Monoclinic BaCdGeS4 from first principles

This crystal was built from BaCaGeS4 (P21/m; itself a constructed crystal) by replacing Ca by Cd.

How was it computed?
r2SCAN: meta-GGA DFT (VASP), gave the structure
HSE06: hybrid DFT (VASP), at the r2SCAN geometry
PBEsol: plane-wave DFT (VASP), relaxed for itself

Computing times, on virtual CPUs of a shared Intel Xeon server
Method | k-points | One run
r2SCAN (VASP) | 4×4×3 | 4.9 min on 12 CPUs
PBEsol (VASP) | 4×4×3 | 5.1 min on 2 CPUs
mBJ (VASP) | 4×4×3 | 9.9 min on 2 CPUs
TASK (VASP) | 4×4×3 | 11 min on 2 CPUs
HSE06 (VASP) | 2×2×2 | 2.4 min on 16 CPUs
DSH (VASP) | 2×2×2 | 3.1 min on 16 CPUs
One run is the wall time to compute the 14-atom cell from scratch, at fixed geometry with those k-points, plus any analysis of its bands, orbitals and charges, which differs between methods. One run of DSH (VASP) leaves out the run for its permittivity.

The formation energy's elemental references include the S8 molecule. Optical values are for the mean permittivity over polarisations, from direct transitions, broadened by 0.1 eV or more, and lack excitons, local fields and phonons. They have a k-mesh of their own (6×6×4), which can leave them a few per cent off. For HSE06 they come from the transitions of r2SCAN, all moved by the difference between the direct gaps, which can jump by a few tenths of an eV where that gap changes its k-point or its bands. The onset of absorption is not the band gap. In tests on known crystals, it was typically 23% too low in PBEsol and 8% too low in r2SCAN, but 9% too high with the hybrid HSE06.

Where are the atoms?
data_BaCdGeS4
_symmetry_space_group_name_H-M 'P21/m'
_symmetry_Int_Tables_number 11
_cell_length_a 6.311
_cell_length_b 6.951
_cell_length_c 8.379
_cell_angle_alpha 90
_cell_angle_beta 105.13
_cell_angle_gamma 90
loop_
_atom_site_label
_atom_site_fract_x
_atom_site_fract_y
_atom_site_fract_z
S1 0.1531 0.75 0.4069
S2 0.9609 0.25 0.0591
S3 0.5181 0.5096 0.2165
Cd1 0.6858 0.75 0.025
Ge1 0.2732 0.75 0.185
Ba1 0.2609 0.25 0.4397

What does the calculation predict?
Property | Method and value
Band gap (eV) | r2SCAN gives 2.30, HSE06 gives 3.00, PBEsol gives 1.73
Formation energy (eV/atom) | r2SCAN gives −1.121, PBEsol gives −0.952
Volume per atom (Å³) | r2SCAN gives 25.34, PBEsol gives 24.31
Onset of strong absorption (10 per μm), in eV | r2SCAN gives 3.56, HSE06 gives 4.21, PBEsol gives 3.04

In r2SCAN the gap is indirect; the valence edge is mainly S p; the conduction edge is mainly Ge s and S p.

What is known of its stability?
At 0 K, the machine-learned potential PET-OMAD-S finds a vibration that is very soft or unstable.